Relaxed surfaces of Al2MgGeN4 (Pmn21)

Miller indices refer to the conventional cell with roughly a = 6.4 Å, b = 5.4 Å, c = 5.1 Å. A slab's termination, or an adsorbate's site, needn't be the most stable one. Unless it was free, the lattice is the bulk crystal's, which may come from another functional.

A (110) slab (12 Al, 6 Ge, 6 Mg and 24 N atoms), relaxed in r2SCAN:
48
Lattice="5.0692 0 0 0 8.3896 0 0 0 26.0489" pbc="T T F"
Mg 2.51 7.722 7.167
N 0.509 7.786 7.214
N 3.199 5.902 7.538
Al 4.954 6.169 7.707
N 0.661 2.318 8.295
Ge 0.029 0.604 8.494
Al 2.434 2.291 8.502
N 3.213 0.653 8.615
N 0.664 5.237 9.093
Ge 2.528 5.336 9.116
Al 5.066 3.54 9.524
N 3.184 3.62 9.472
N 0.65 0.073 10.203
Al 2.533 8.3 10.267
Mg 0.046 6.535 10.627
N 2.991 6.479 10.569
N 0.457 2.979 11.331
Mg 2.574 2.961 11.352
Al 0.005 1.134 11.603
N 3.184 1.015 11.659
Al 2.537 5.92 12.334
N 0.654 5.851 12.459
Ge 5.063 4.144 12.73
N 3.199 4.225 12.832
N 0.665 0.399 13.217
Ge 2.529 0.48 13.319
N 3.189 7.163 13.589
Al 0.002 7.093 13.715
Al 2.54 3.49 14.446
N 0.649 3.609 14.39
N 2.991 1.645 14.718
Mg 0.039 1.663 14.697
Mg 2.581 6.479 15.422
N 0.457 6.535 15.48
N 3.185 4.55 15.846
Al 5.068 4.714 15.782
Al 2.531 1.084 16.524
N 0.65 1.004 16.577
Ge 5.063 7.678 16.933
N 3.199 7.776 16.956
N 0.679 3.971 17.433
Al 4.969 2.333 17.547
Ge 2.564 4.02 17.555
N 3.196 2.306 17.754
Al 2.419 6.845 18.341
N 0.665 7.112 18.51
N 3.044 5.227 18.835
Mg 5.045 5.292 18.882

A (210) slab (16 Al, 8 Ge, 8 Mg and 32 N atoms), relaxed in r2SCAN:
64
Lattice="5.0692 0 0 0 12.6162 0 0 0 23.6687" pbc="T T F"
N 0.685 4.105 7.132
N 0.645 0.685 7.251
Mg 2.522 7.111 7.297
N 0.515 7.173 7.345
N 0.653 10.252 7.377
Ge 2.341 0.791 7.531
Al 2.382 3.977 7.506
Al 2.417 10.279 7.557
Mg 0.018 2.456 7.999
N 3.2 11.875 7.993
Al 0.051 5.537 8.056
Al 0.01 11.813 8.105
N 3.036 2.342 8.158
N 3.225 5.441 8.23
Ge 0.039 8.692 8.151
N 3.219 8.814 8.252
N 0.675 5.383 9.921
N 0.659 8.793 9.939
Ge 2.525 5.494 9.982
Al 2.529 8.655 10.042
N 0.446 11.864 10.014
N 0.647 2.352 10.086
Al 2.525 2.392 10.056
Mg 2.565 11.829 10.074
N 3.196 3.962 10.792
Ge 5.066 0.834 10.907
Al 0.015 3.936 10.892
N 3.014 7.044 10.904
Mg 0.055 7.074 10.887
Al 0.002 10.232 10.902
N 3.196 0.918 10.992
N 3.185 10.134 11.013
N 0.651 0.865 12.656
N 0.661 10.081 12.676
Al 2.537 0.768 12.766
Mg 2.589 3.926 12.781
N 0.48 3.955 12.765
Al 2.55 7.063 12.777
Ge 2.531 10.165 12.762
N 0.661 7.037 12.877
Al 5.064 2.345 13.626
N 3.182 8.648 13.583
Al 5.059 8.607 13.613
Mg 0.03 11.787 13.595
N 3.193 2.207 13.73
Ge 5.06 5.506 13.686
N 3.21 5.616 13.748
N 2.981 11.752 13.655
N 0.684 2.185 15.417
N 0.69 5.558 15.439
Ge 2.573 2.307 15.518
N 0.501 8.658 15.51
Al 2.586 5.463 15.613
Al 2.545 11.803 15.564
Mg 2.552 8.543 15.67
N 0.665 11.741 15.675
Al 4.952 0.721 16.112
Ge 4.876 10.208 16.138
Al 4.917 7.022 16.163
N 3.188 0.747 16.292
N 3.05 3.826 16.324
Mg 5.057 3.888 16.372
N 3.179 10.315 16.418
N 3.22 6.895 16.536

A (230) slab (28 Al, 14 Ge, 14 Mg and 56 N atoms), relaxed in r2SCAN:
112
Lattice="5.0692 0 0 0 22.034 0 0 0 25.3746" pbc="T T F"
N 3.189 3.188 7.186
N 0.505 5.102 7.232
Mg 2.505 5.056 7.172
N 0.654 21.561 7.244
N 3.214 19.829 7.294
Al 4.942 3.431 7.407
Al 2.438 21.456 7.436
Ge 4.962 19.963 7.478
N 3.167 0.569 8.631
N 0.655 2.242 8.585
Ge 2.521 2.337 8.628
Al 5.047 0.522 8.726
Ge 0.027 6.055 8.718
N 3.029 16.923 8.702
Mg 5.044 16.893 8.74
Al 2.574 18.656 8.713
N 0.665 18.897 8.683
N 3.21 6.072 8.843
N 0.664 7.764 8.837
N 3.206 11.471 8.758
N 0.522 13.387 8.815
Mg 2.54 13.365 8.756
Al 2.439 7.719 9.028
Al 4.963 11.703 8.975
N 0.671 10.502 10.149
N 3.19 8.841 10.22
Ge 2.537 10.615 10.2
N 2.984 3.174 10.271
Al 2.528 5.035 10.322
N 0.645 5.195 10.294
Al 0.001 8.763 10.265
Al 2.563 16.08 10.265
N 3.172 19.62 10.297
Al 5.053 19.714 10.332
N 0.443 21.601 10.338
Mg 0.04 3.234 10.351
Ge 0.019 14.259 10.354
N 0.671 15.995 10.42
Mg 2.569 21.572 10.374
N 3.22 14.321 10.457
N 0.672 18.715 11.731
N 2.999 11.427 11.847
N 3.194 17.047 11.808
Ge 2.541 18.754 11.839
Al 2.531 2.284 11.899
N 3.179 5.851 11.902
Al 0.005 5.992 11.865
N 0.456 7.842 11.938
Mg 2.578 7.847 11.939
Mg 0.048 11.48 11.922
Al 2.549 13.301 11.895
N 0.667 13.433 11.898
Al 0.005 16.931 11.895
Ge 5.056 0.454 11.954
N 0.646 2.187 12.006
N 3.192 0.522 12.06
N 0.658 4.941 13.315
N 3.181 3.277 13.369
Ge 2.522 5.01 13.42
Mg 0.044 19.65 13.435
N 2.991 19.656 13.437
Al 5.066 3.179 13.476
Ge 0.007 8.744 13.536
Al 2.54 10.566 13.48
N 3.202 14.064 13.477
Al 0.015 14.196 13.48
Mg 2.583 16.017 13.452
N 0.464 16.07 13.527
Al 2.539 21.505 13.509
N 0.645 21.646 13.472
N 3.206 8.783 13.644
N 0.66 10.45 13.567
N 0.685 13.177 14.918
Mg 2.575 2.229 15.024
Mg 0.034 5.925 15.001
N 2.978 5.896 15.037
Al 2.518 7.783 15.043
N 3.206 11.502 14.955
Ge 2.554 13.238 15.02
N 3.18 0.268 15.081
Al 5.063 0.428 15.053
N 0.449 2.289 15.104
N 0.637 7.877 15.077
Al 0.028 11.417 15.109
Al 2.536 18.734 15.11
Ge 0.002 16.882 15.175
N 3.206 16.996 15.226
N 0.655 18.656 15.154
Al 4.974 19.779 16.346
Al 2.429 15.795 16.399
N 3.199 19.733 16.538
N 0.675 21.425 16.531
Al 2.513 4.941 16.649
Mg 2.51 10.604 16.635
Mg 0.005 14.132 16.619
N 3.057 14.11 16.56
N 0.671 16.026 16.616
Ge 5.056 3.126 16.747
N 0.632 4.894 16.744
N 3.2 8.6 16.691
Al 0.039 8.841 16.661
N 0.494 10.574 16.672
Ge 2.561 21.443 16.656
N 3.19 3.222 16.789
Al 4.973 6.042 17.939
Ge 2.427 7.534 17.896
Al 2.407 2.032 17.968
N 3.039 0.361 18.142
N 3.188 5.937 18.131
N 0.679 7.668 18.081
Mg 5.04 0.407 18.202
N 0.654 2.275 18.189

A (100) slab (8 Al, 4 Ge, 4 Mg and 16 N atoms), relaxed in r2SCAN with the first 16 atoms held:
32
Lattice="5.0692 0 0 0 5.44 0 0 0 25.6174" pbc="T T F"
N 0.644 1.857 10.353
Al 2.529 1.82 10.48
Al 5.064 3.62 10.468
N 3.178 3.583 10.594
Mg 0.033 0.903 12.071
N 2.987 0.854 12.071
N 0.659 4.367 12.071
Ge 2.521 4.482 12.071
N 3.178 3.583 13.547
Al 2.529 1.82 13.662
Al 5.064 3.62 13.673
N 0.644 1.857 13.788
Ge 5.055 0.958 15.264
N 3.193 1.073 15.264
Mg 2.568 4.537 15.264
N 0.453 4.586 15.264
N 3.208 3.601 7.12
N 0.684 1.854 7.392
Al 2.474 2.036 7.477
Al 4.935 3.488 7.466
Ge 0.001 0.947 8.846
Mg 2.576 4.563 8.794
N 3.206 1.066 8.881
N 0.47 4.582 8.872
N 0.648 1.858 16.758
Al 2.531 1.817 16.894
Al 0.014 3.62 16.883
N 3.206 3.56 17.016
Ge 2.395 4.679 18.2
N 3.046 0.87 18.417
N 0.672 4.415 18.418
Mg 5.058 0.877 18.464

A (010) slab (12 Al, 6 Ge, 6 Mg and 24 N atoms), relaxed in r2SCAN with the first 22 atoms held:
48
Lattice="5.0692 0 0 0 6.3868 0 0 0 28.9329" pbc="T T F"
Mg 2.568 0 10.843
Ge 2.521 3.193 10.789
N 0.453 0 10.893
Mg 0.033 3.193 12.65
N 2.987 3.193 12.6
Ge 5.055 0 12.704
N 3.193 0 12.82
N 0.644 1.476 13.604
Al 2.529 1.603 13.566
Al 2.529 4.784 13.566
N 0.644 4.911 13.604
N 3.178 1.717 15.329
N 3.178 4.67 15.329
Al 5.064 1.591 15.367
Al 5.064 4.796 15.367
N 0.659 3.193 16.113
Ge 2.521 3.193 16.229
N 0.453 0 16.333
Mg 2.568 0 16.283
N 2.987 3.193 18.04
Ge 5.055 0 18.144
Mg 0.033 3.193 18.09
N 3.006 3.193 7.185
Mg 5.006 3.193 7.202
N 3.196 0 7.435
Ge 4.936 0 7.613
Al 2.557 1.676 8.053
Al 2.557 4.711 8.053
N 0.655 1.511 8.163
N 0.655 4.876 8.163
N 3.165 1.706 9.901
N 3.165 4.681 9.901
Al 5.04 1.612 9.968
Al 5.04 4.774 9.968
N 0.653 3.193 10.686
N 3.188 0 18.247
N 0.631 1.488 19.032
Al 2.506 1.581 18.965
Al 2.506 4.806 18.965
N 0.631 4.899 19.032
N 3.19 1.683 20.77
N 3.19 4.704 20.77
Al 0.022 1.518 20.88
Al 0.022 4.869 20.88
Ge 2.401 3.193 21.32
N 0.661 3.193 21.498
N 0.471 0 21.747
Mg 2.471 0 21.731
